Relaxed structures from a DFT study of Cr on W's site at the 1/2⟨111⟩ screw dislocation in W (Im-3m)

They can include metastable forms and reference structures, such as a clean host or a free molecule. Learned potentials proposed many of the starting structures, and made any amorphous part.

The defect in the dipole's cell (CrW692), relaxed in PBEsol with the first 510 atoms held:
693
Lattice="27.0911 -24.573 1.3645 27.0911 24.573 -1.3645 0 0 8.1959" pbc="T T T"
W 27.739 21.22 -1.048
W 14.846 12.286 -0.56
W 38.057 12.286 -0.622
W 18.725 10.058 -0.394
W 34.188 10.056 -0.444
W 18.725 14.513 -0.394
W 34.188 14.516 -0.444
W 18.73 5.598 -0.292
W 22.596 7.825 -0.271
W 30.321 7.82 -0.297
W 26.46 10.053 -0.285
W 22.595 12.285 -0.315
W 30.324 12.285 -0.341
W 26.46 14.517 -0.285
W 22.596 16.746 -0.27
W 30.321 16.75 -0.297
W 30.312 3.35 -0.165
W 26.457 5.587 -0.202
W 26.457 18.983 -0.201
W 30.312 21.222 -0.164
W 18.73 1.13 -0.056
W 9.648 3.382 -0.082
W 22.593 3.359 -0.137
W 26.447 1.117 -0.048
W 26.448 23.455 -0.047
W 9.663 7.834 0.073
W 18.719 -3.354 0.215
W 14.889 -1.138 0.218
W 13.558 5.616 0.33
W 13.552 10.061 0.293
W 4.501 -1.111 0.377
W 36.767 14.515 0.355
W 14.84 -5.6 0.491
W 8.349 1.134 0.536
W 17.436 7.83 0.506
W 32.897 7.823 0.546
W 17.432 12.285 0.46
W 32.9 12.285 0.502
W 32.897 16.749 0.546
W 38.052 -10.062 0.614
W 4.494 3.365 0.618
W 21.306 10.056 0.584
W 29.036 10.053 0.603
W 25.172 12.285 0.616
W 21.306 14.514 0.584
W 29.035 14.518 0.603
W 13.577 1.143 0.677
W 17.444 3.369 0.681
W 21.307 5.595 0.679
W 29.031 5.586 0.688
W 25.172 7.822 0.658
W 25.172 16.748 0.659
W 29.031 18.985 0.689
W 10.966 -7.831 0.756
W 10.956 -3.378 0.835
W 25.167 3.355 0.781
W 25.166 21.217 0.783
W 21.302 1.125 0.865
W 29.02 1.113 0.852
W 8.365 5.604 0.854
W 7.092 -5.594 1.009
W 29.011 -3.359 1.044
W 17.446 -1.116 1.026
W 25.157 -1.118 0.955
W 25.147 -18.984 1.107
W 25.147 -5.588 1.108
W 21.292 -3.351 1.072
W 12.257 3.415 1.137
W 12.257 7.837 1.137
W 32.874 -18.973 1.198
W 29.008 -16.746 1.177
W 25.144 -14.517 1.191
W 21.28 -12.286 1.248
W 29.009 -12.286 1.222
W 25.144 -10.054 1.192
W 21.283 -7.821 1.204
W 29.009 -7.825 1.177
W 32.874 -5.599 1.199
W 7.067 -1.116 1.246
W 32.879 -14.514 1.3
W 32.879 -10.059 1.301
W 17.422 -5.593 1.263
W 16.141 10.059 1.327
W 35.477 12.286 1.317
W 16.141 14.512 1.328
W 17.416 -10.056 1.35
W 13.556 -3.378 1.437
W 3.211 1.126 1.408
W 16.149 5.603 1.419
W 35.476 16.746 1.351
W 13.547 -12.287 1.528
W 36.758 -12.287 1.467
W 13.547 -7.831 1.515
W 20.017 7.828 1.501
W 23.884 10.054 1.53
W 31.611 10.053 1.461
W 20.015 12.285 1.454
W 27.748 12.285 1.518
W 23.884 14.516 1.531
W 31.611 14.518 1.461
W 10.935 1.141 1.594
W 7.069 3.37 1.591
W 23.882 5.591 1.617
W 31.605 5.588 1.551
W 27.747 7.82 1.56
W 27.747 16.75 1.561
W 23.882 18.98 1.618
W 31.605 18.983 1.552
W 40.643 -10.062 1.658
W 16.163 1.133 1.737
W 20.019 3.365 1.655
W 27.739 3.351 1.683
W 27.739 21.22 1.684
W 9.673 -5.6 1.781
W 23.876 1.121 1.778
W 27.728 -23.452 1.859
W 20.012 -1.111 1.896
W 27.729 -1.121 1.861
W 10.956 5.617 1.943
W 27.721 -18.98 2.021
W 27.722 -5.591 2.021
W 23.865 -3.352 1.955
W 31.585 -3.365 1.984
W 23.857 -16.751 2.078
W 31.587 -16.744 2.137
W 27.72 -14.516 2.108
W 23.856 -12.286 2.12
W 27.72 -10.055 2.108
W 23.857 -7.821 2.079
W 31.587 -7.828 2.138
W 19.999 -5.588 2.088
W 5.793 -3.355 2.058
W 16.145 -3.365 2.138
W 9.624 -1.138 2.056
W 38.057 12.286 2.11
W 31.589 -12.286 2.185
W 19.993 -10.054 2.177
W 1.929 -1.114 2.218
W 14.85 7.834 2.201
W 14.846 12.286 2.172
W 35.463 -14.513 2.311
W 16.127 -12.286 2.321
W 35.463 -10.06 2.311
W 16.128 -7.826 2.288
W 5.783 1.13 2.329
W 18.725 10.058 2.338
W 34.188 10.056 2.288
W 18.725 14.513 2.338
W 34.188 14.516 2.288
W 14.865 3.382 2.354
W 18.73 5.598 2.44
W 30.321 7.82 2.435
W 26.46 10.053 2.447
W 22.595 12.285 2.417
W 30.324 12.285 2.391
W 26.46 14.517 2.447
W 30.321 16.75 2.435
W 39.348 -12.287 2.501
W 12.256 -10.059 2.502
W 12.257 -5.603 2.502
W 12.258 -1.144 2.499
W 26.457 5.587 2.53
W 22.596 7.825 2.461
W 22.596 16.746 2.462
W 26.457 18.983 2.531
W 9.648 3.382 2.65
W 22.593 3.359 2.595
W 30.312 3.35 2.567
W 30.312 21.222 2.568
W 18.73 1.13 2.676
W 26.447 1.117 2.684
W 26.448 23.455 2.685
W 22.584 -1.114 2.787
W 30.302 -1.126 2.774
W 9.663 7.834 2.805
W 26.437 -21.217 2.856
W 8.368 -3.366 2.867
W 18.719 -3.354 2.947
W 26.438 -3.355 2.857
W 30.297 -18.976 2.959
W 26.432 -16.749 2.979
W 22.568 -14.518 3.035
W 26.432 -12.285 3.023
W 22.568 -10.053 3.035
W 26.432 -7.823 2.98
W 22.573 -5.587 2.95
W 30.297 -5.596 2.959
W 14.889 -1.138 2.95
W 13.552 10.061 3.025
W 34.168 -16.743 3.132
W 30.298 -14.515 3.054
W 18.704 -12.286 3.137
W 30.298 -10.057 3.055
W 18.707 -7.823 3.093
W 34.168 -7.831 3.133
W 4.501 -1.111 3.109
W 13.558 5.616 3.062
W 36.767 14.515 3.087
W 34.172 -12.286 3.178
W 14.84 -5.6 3.223
W 17.436 7.83 3.238
W 17.432 12.285 3.192
W 32.9 12.285 3.234
W 38.052 -14.512 3.345
W 14.837 -10.058 3.283
W 38.052 -10.062 3.346
W 8.349 1.134 3.268
W 32.897 7.823 3.278
W 21.306 10.056 3.316
W 29.036 10.053 3.335
W 25.172 12.285 3.348
W 21.306 14.514 3.316
W 29.035 14.518 3.335
W 32.897 16.749 3.278
W 13.577 1.143 3.409
W 4.494 3.365 3.35
W 17.444 3.369 3.413
W 21.307 5.595 3.411
W 29.031 5.586 3.42
W 25.172 7.822 3.39
W 25.172 16.748 3.391
W 29.031 18.985 3.421
W 10.966 -7.831 3.488
W 25.167 3.355 3.513
W 25.166 21.217 3.515
W 10.956 -3.378 3.567
W 21.302 1.125 3.597
W 29.02 1.113 3.584
W 8.365 5.604 3.586
W 7.092 -5.594 3.741
W 25.157 -1.118 3.687
W 29.011 -21.213 3.774
W 25.147 -18.984 3.839
W 25.147 -5.588 3.84
W 21.292 -3.351 3.804
W 29.011 -3.359 3.776
W 17.446 -1.116 3.758
W 32.874 -18.973 3.93
W 29.008 -16.746 3.909
W 25.144 -14.517 3.923
W 25.144 -10.054 3.924
W 21.283 -7.821 3.936
W 29.009 -7.825 3.909
W 32.874 -5.599 3.931
W 12.257 3.415 3.869
W 12.257 7.837 3.869
W 32.879 -14.514 4.032
W 21.28 -12.286 3.98
W 29.009 -12.286 3.954
W 32.879 -10.059 4.033
W 17.422 -5.593 3.995
W 7.067 -1.116 3.978
W 35.477 12.286 4.049
W 17.416 -10.056 4.082
W 3.211 1.126 4.14
W 16.141 10.059 4.059
W 16.141 14.512 4.06
W 35.476 16.746 4.083
W 36.758 -12.287 4.199
W 13.547 -7.831 4.247
W 13.556 -3.378 4.169
W 16.149 5.603 4.151
W 20.017 7.828 4.233
W 31.611 10.053 4.193
W 20.015 12.285 4.186
W 31.611 14.518 4.193
W 13.547 -12.287 4.26
W 10.935 1.141 4.326
W 7.069 3.37 4.323
W 23.882 5.591 4.349
W 31.605 5.588 4.283
W 27.747 7.82 4.292
W 23.884 10.054 4.262
W 27.748 12.285 4.25
W 23.884 14.516 4.263
W 27.747 16.75 4.293
W 31.605 18.983 4.283
W 40.643 -10.062 4.39
W 20.019 3.365 4.387
W 27.739 3.351 4.415
W 23.882 18.98 4.35
W 27.739 21.22 4.416
W 9.673 -5.6 4.513
W 16.163 1.133 4.469
W 23.876 1.121 4.51
W 27.728 -23.452 4.591
W 20.012 -1.111 4.628
W 27.729 -1.121 4.593
W 23.865 -3.352 4.687
W 31.585 -3.365 4.716
W 10.956 5.617 4.675
W 27.721 -18.98 4.753
W 23.857 -16.751 4.81
W 27.72 -14.516 4.84
W 27.72 -10.055 4.84
W 23.857 -7.821 4.811
W 19.999 -5.588 4.82
W 27.722 -5.591 4.753
W 5.793 -3.355 4.79
W 9.624 -1.138 4.788
W 38.057 12.286 4.842
W 31.587 -16.744 4.869
W 23.856 -12.286 4.852
W 31.589 -12.286 4.917
W 19.993 -10.054 4.909
W 31.587 -7.828 4.87
W 16.145 -3.365 4.87
W 14.85 7.834 4.933
W 14.846 12.286 4.904
W 35.463 -14.513 5.043
W 35.463 -10.06 5.043
W 16.128 -7.827 5.02
W 1.929 -1.114 4.95
W 34.188 10.056 5.02
W 34.188 14.516 5.02
W 16.127 -12.286 5.053
W 5.783 1.13 5.061
W 14.865 3.382 5.086
W 18.725 10.058 5.07
W 22.595 12.285 5.149
W 30.324 12.285 5.123
W 18.725 14.513 5.07
W 39.348 -12.287 5.233
W 12.256 -10.059 5.234
W 12.257 -5.603 5.234
W 12.258 -1.144 5.231
W 18.73 5.598 5.172
W 22.596 7.825 5.193
W 30.321 7.82 5.167
W 26.46 10.053 5.179
W 26.46 14.517 5.179
W 22.596 16.746 5.194
W 30.321 16.75 5.167
W 22.593 3.359 5.327
W 30.312 3.35 5.299
W 26.457 5.587 5.262
W 26.457 18.983 5.263
W 30.312 21.222 5.3
W 18.73 1.13 5.408
W 26.447 1.117 5.416
W 9.648 3.382 5.382
W 26.448 23.455 5.417
W 22.584 -1.114 5.519
W 30.302 -1.126 5.506
W 9.663 7.834 5.537
W 26.437 -21.217 5.588
W 8.368 -3.366 5.599
W 26.438 -3.355 5.589
W 30.297 -18.976 5.691
W 26.432 -16.749 5.711
W 26.432 -7.823 5.712
W 22.573 -5.587 5.682
W 30.297 -5.596 5.691
W 18.719 -3.354 5.679
W 14.889 -1.138 5.682
W 22.568 -14.518 5.767
W 30.298 -14.515 5.786
W 26.432 -12.285 5.755
W 22.568 -10.053 5.767
W 30.298 -10.057 5.786
W 18.707 -7.823 5.825
W 4.501 -1.111 5.841
W 13.558 5.616 5.794
W 13.552 10.061 5.757
W 36.767 14.515 5.819
W 34.168 -16.743 5.864
W 18.704 -12.286 5.869
W 34.172 -12.286 5.91
W 34.168 -7.831 5.865
W 17.432 12.285 5.924
W 14.837 -10.058 6.015
W 14.84 -5.6 5.955
W 8.349 1.134 6
W 17.436 7.83 5.97
W 32.897 7.823 6.01
W 21.306 10.056 6.048
W 32.9 12.285 5.966
W 21.306 14.514 6.048
W 32.897 16.749 6.01
W 38.052 -14.512 6.077
W 38.052 -10.062 6.078
W 13.577 1.143 6.141
W 4.494 3.365 6.082
W 17.444 3.369 6.145
W 21.307 5.595 6.143
W 25.172 7.822 6.122
W 29.036 10.053 6.067
W 25.172 12.285 6.08
W 29.035 14.518 6.067
W 25.172 16.748 6.123
W 10.966 -7.831 6.22
W 25.167 3.355 6.245
W 29.031 5.586 6.152
W 29.031 18.985 6.153
W 25.166 21.217 6.247
W 10.956 -3.378 6.299
W 21.302 1.125 6.329
W 29.02 1.113 6.316
W 8.365 5.604 6.318
W 25.157 -1.118 6.419
W 29.011 -21.213 6.506
W 7.092 -5.594 6.473
W 21.292 -3.351 6.536
W 29.011 -3.359 6.508
W 17.446 -1.116 6.49
W 25.147 -18.984 6.571
W 29.008 -16.746 6.641
W 29.009 -7.825 6.641
W 25.147 -5.588 6.572
W 12.257 3.415 6.601
W 12.257 7.837 6.601
W 32.874 -18.973 6.662
W 25.144 -14.517 6.655
W 21.28 -12.286 6.712
W 29.009 -12.286 6.686
W 25.144 -10.054 6.655
W 21.283 -7.821 6.668
W 17.422 -5.593 6.727
W 32.874 -5.599 6.663
W 7.067 -1.116 6.71
W 32.879 -14.514 6.764
W 17.416 -10.056 6.814
W 32.879 -10.059 6.765
W 16.141 10.059 6.791
W 35.477 12.286 6.781
W 16.141 14.512 6.792
W 35.476 16.746 6.815
W 36.758 -12.287 6.931
W 13.556 -3.378 6.901
W 3.211 1.126 6.872
W 16.149 5.603 6.883
W 31.611 10.053 6.925
W 20.015 12.285 6.918
W 31.611 14.518 6.926
W 13.547 -12.287 6.992
W 13.547 -7.831 6.979
W 31.605 5.588 7.015
W 20.017 7.828 6.965
W 27.747 7.82 7.024
W 23.884 10.054 6.994
W 27.748 12.285 6.982
W 23.884 14.516 6.995
W 27.747 16.75 7.025
W 31.605 18.983 7.016
W 40.643 -10.062 7.122
W 10.935 1.141 7.058
W 7.069 3.37 7.055
W 20.019 3.365 7.119
W 27.739 3.351 7.147
W 23.882 5.591 7.081
W 23.882 18.98 7.082
W 9.673 -5.6 7.245
W 16.163 1.133 7.201
W 23.876 1.121 7.242
W 27.728 -23.452 7.323
W 27.729 -1.121 7.325
W 23.865 -3.352 7.419
W 31.585 -3.365 7.448
W 20.012 -1.111 7.36
W 10.956 5.617 7.407
W 27.721 -18.98 7.485
W 23.857 -16.751 7.542
W 23.857 -7.821 7.543
W 27.722 -5.591 7.485
W 5.793 -3.355 7.522
W 9.624 -1.138 7.52
W 31.587 -16.744 7.601
W 27.72 -14.516 7.572
W 23.856 -12.286 7.584
W 31.589 -12.286 7.649
W 19.993 -10.054 7.641
W 27.72 -10.055 7.572
W 31.587 -7.828 7.602
W 19.999 -5.588 7.552
W 16.145 -3.365 7.602
W 1.929 -1.114 7.682
W 14.85 7.834 7.665
W 35.463 -14.513 7.775
W 16.127 -12.286 7.785
W 35.463 -10.06 7.775
W 16.128 -7.827 7.752
W 5.783 1.13 7.793
W 14.865 3.382 7.819
W 39.348 -12.287 7.966
W 12.256 -10.059 7.966
W 12.257 -5.603 7.966
W 12.258 -1.144 7.963
W 30.302 -1.126 8.238
W 26.437 -21.217 8.32
W 8.368 -3.366 8.331
W 26.438 -3.355 8.321
W 22.584 -1.114 8.251
W 30.297 -18.976 8.423
W 26.432 -16.749 8.443
W 26.432 -7.823 8.444
W 22.573 -5.587 8.414
W 30.297 -5.596 8.423
W 22.568 -14.518 8.499
W 30.298 -14.515 8.518
W 26.432 -12.285 8.487
W 22.568 -10.053 8.499
W 30.298 -10.057 8.519
W 34.168 -16.743 8.596
W 18.704 -12.286 8.601
W 34.172 -12.286 8.642
W 18.707 -7.823 8.557
W 34.168 -7.831 8.597
W 14.837 -10.058 8.748
W 38.052 -14.512 8.809
W 29.011 -21.213 9.238
W 44.509 5.587 -0.101
W 40.656 3.362 0.071
W 34.163 -3.369 0.226
W 38.041 -1.142 0.227
W 40.639 7.826 0.153
W 47.106 -3.363 0.287
W 43.246 -1.115 0.358
W 50.965 -1.121 0.412
W 36.767 5.596 0.418
W 36.768 10.056 0.356
W 47.091 1.11 0.528
W 38.05 -5.609 0.574
W 36.715 1.135 0.695
W 32.886 3.353 0.694
W 47.087 5.587 0.724
W 21.306 18.977 0.679
W 41.941 -7.833 0.833
W 43.23 3.354 0.771
W 43.218 7.822 0.925
W 41.953 -3.373 0.98
W 32.876 -1.13 0.963
W 45.819 -5.598 1.071
W 39.349 5.599 1.141
W 39.348 10.057 1.139
W 21.282 -16.753 1.204
W 49.682 -3.359 1.228
W 39.33 1.147 1.165
W 36.743 -3.379 1.282
W 45.812 -1.127 1.305
W 17.415 -14.518 1.351
W 36.755 -7.833 1.437
W 49.67 1.114 1.42
W 35.477 7.825 1.352
W 41.972 1.13 1.547
W 35.46 3.364 1.505
W 20.017 16.745 1.501
W 45.805 3.35 1.581
W 40.649 -5.613 1.693
W 31.594 1.111 1.744
W 44.526 -7.83 1.87
W 35.443 -1.134 1.903
W 41.929 5.591 1.86
W 41.928 10.056 1.92
W 23.863 -21.221 1.955
W 44.53 -3.364 2.042
W 40.666 -1.138 2.022
W 38.059 7.827 2.126
W 19.992 -14.52 2.178
W 35.457 -5.602 2.219
W 48.388 -1.125 2.23
W 38.049 3.377 2.209
W 52.245 1.117 2.321
W 44.523 1.115 2.389
W 48.379 3.349 2.438
W 34.184 5.592 2.378
W 39.348 -7.836 2.501
W 39.348 -3.413 2.497
W 34.16 1.115 2.616
W 44.509 5.587 2.632
W 43.239 -5.601 2.782
W 40.65 3.368 2.807
W 40.638 7.826 2.886
W 22.571 -18.987 2.95
W 34.162 -3.369 2.958
W 47.106 -3.364 3.019
W 38.026 -1.143 2.96
W 18.705 -16.753 3.094
W 43.247 -1.127 3.099
W 50.964 -1.121 3.143
W 36.768 10.056 3.088
W 36.767 5.597 3.152
W 38.046 -5.614 3.306
W 47.095 1.11 3.26
W 36.718 1.136 3.427
W 32.887 3.353 3.426
W 21.306 18.977 3.411
W 43.229 3.354 3.509
W 47.087 5.586 3.456
W 41.941 -7.834 3.565
W 41.956 -3.381 3.713
W 32.876 -1.13 3.696
W 43.218 7.822 3.657
W 45.819 -5.598 3.803
W 21.281 -16.753 3.936
W 39.349 1.14 3.892
W 39.351 5.596 3.875
W 39.349 10.057 3.87
W 36.74 -3.38 4.016
W 49.682 -3.359 3.961
W 45.813 -1.129 4.04
W 17.415 -14.518 4.083
W 35.478 7.825 4.084
W 36.755 -7.833 4.17
W 49.671 1.114 4.152
W 35.463 3.363 4.237
W 20.017 16.744 4.233
W 45.804 3.351 4.315
W 40.649 -5.615 4.425
W 41.971 1.136 4.351
W 31.594 1.111 4.476
W 44.526 -7.83 4.602
W 35.445 -1.132 4.637
W 41.93 5.59 4.595
W 23.863 -21.221 4.686
W 41.929 10.056 4.652
W 44.531 -3.367 4.776
W 40.666 -1.156 4.751
W 19.992 -14.52 4.91
W 38.056 3.37 4.943
W 38.059 7.827 4.858
W 35.457 -5.602 4.952
W 48.389 -1.126 4.962
W 44.526 1.115 5.127
W 52.245 1.117 5.053
W 34.184 5.591 5.11
W 39.348 -7.837 5.233
W 39.347 -3.413 5.23
W 48.379 3.349 5.17
W 34.167 1.115 5.348
W 44.507 5.584 5.365
W 43.238 -5.601 5.515
W 40.661 3.36 5.549
W 40.639 7.826 5.617
W 22.571 -18.987 5.682
W 34.163 -3.369 5.691
W 38.036 -1.13 5.692
W 18.704 -16.754 5.826
W 47.107 -3.364 5.751
W 43.246 -1.119 5.835
W 36.768 10.056 5.82
W 50.965 -1.122 5.876
W 36.768 5.595 5.884
W 38.048 -5.613 6.04
W 47.096 1.11 5.993
W 21.306 18.977 6.143
W 36.74 1.138 6.16
W 43.221 3.338 6.249
W 32.888 3.352 6.158
W 47.087 5.586 6.188
W 41.941 -7.833 6.298
W 41.954 -3.372 6.447
W 32.877 -1.13 6.428
W 43.218 7.821 6.389
W 45.82 -5.598 6.535
W 39.425 1.139 6.616
W 39.352 5.596 6.606
W 39.348 10.057 6.602
W 21.281 -16.753 6.668
W 36.745 -3.377 6.748
W 49.682 -3.359 6.693
W 17.416 -14.518 6.815
W 45.814 -1.127 6.771
W 35.478 7.824 6.816
W 36.755 -7.833 6.902
W 49.671 1.114 6.885
Cr 42.024 1.159 7.045
W 45.802 3.348 7.046
W 35.465 3.361 6.968
W 20.017 16.744 6.965
W 40.648 -5.611 7.157
W 31.594 1.111 7.207
W 44.526 -7.829 7.334
W 41.931 5.591 7.325
W 23.863 -21.221 7.419
W 35.449 -1.131 7.366
W 41.929 10.056 7.384
W 44.531 -3.364 7.507
W 40.704 -1.075 7.493
W 19.992 -14.52 7.642
W 38.059 7.828 7.59
W 35.457 -5.602 7.683
W 48.388 -1.125 7.694
W 38.057 3.371 7.671
W 44.504 1.115 7.845
W 52.245 1.117 7.785
W 34.184 5.59 7.842
W 48.378 3.349 7.902
W 39.348 -7.835 7.965
W 39.36 -3.395 7.96
W 34.162 1.115 8.078
W 43.238 -5.6 8.246
W 22.571 -18.987 8.414
W 18.705 -16.753 8.558
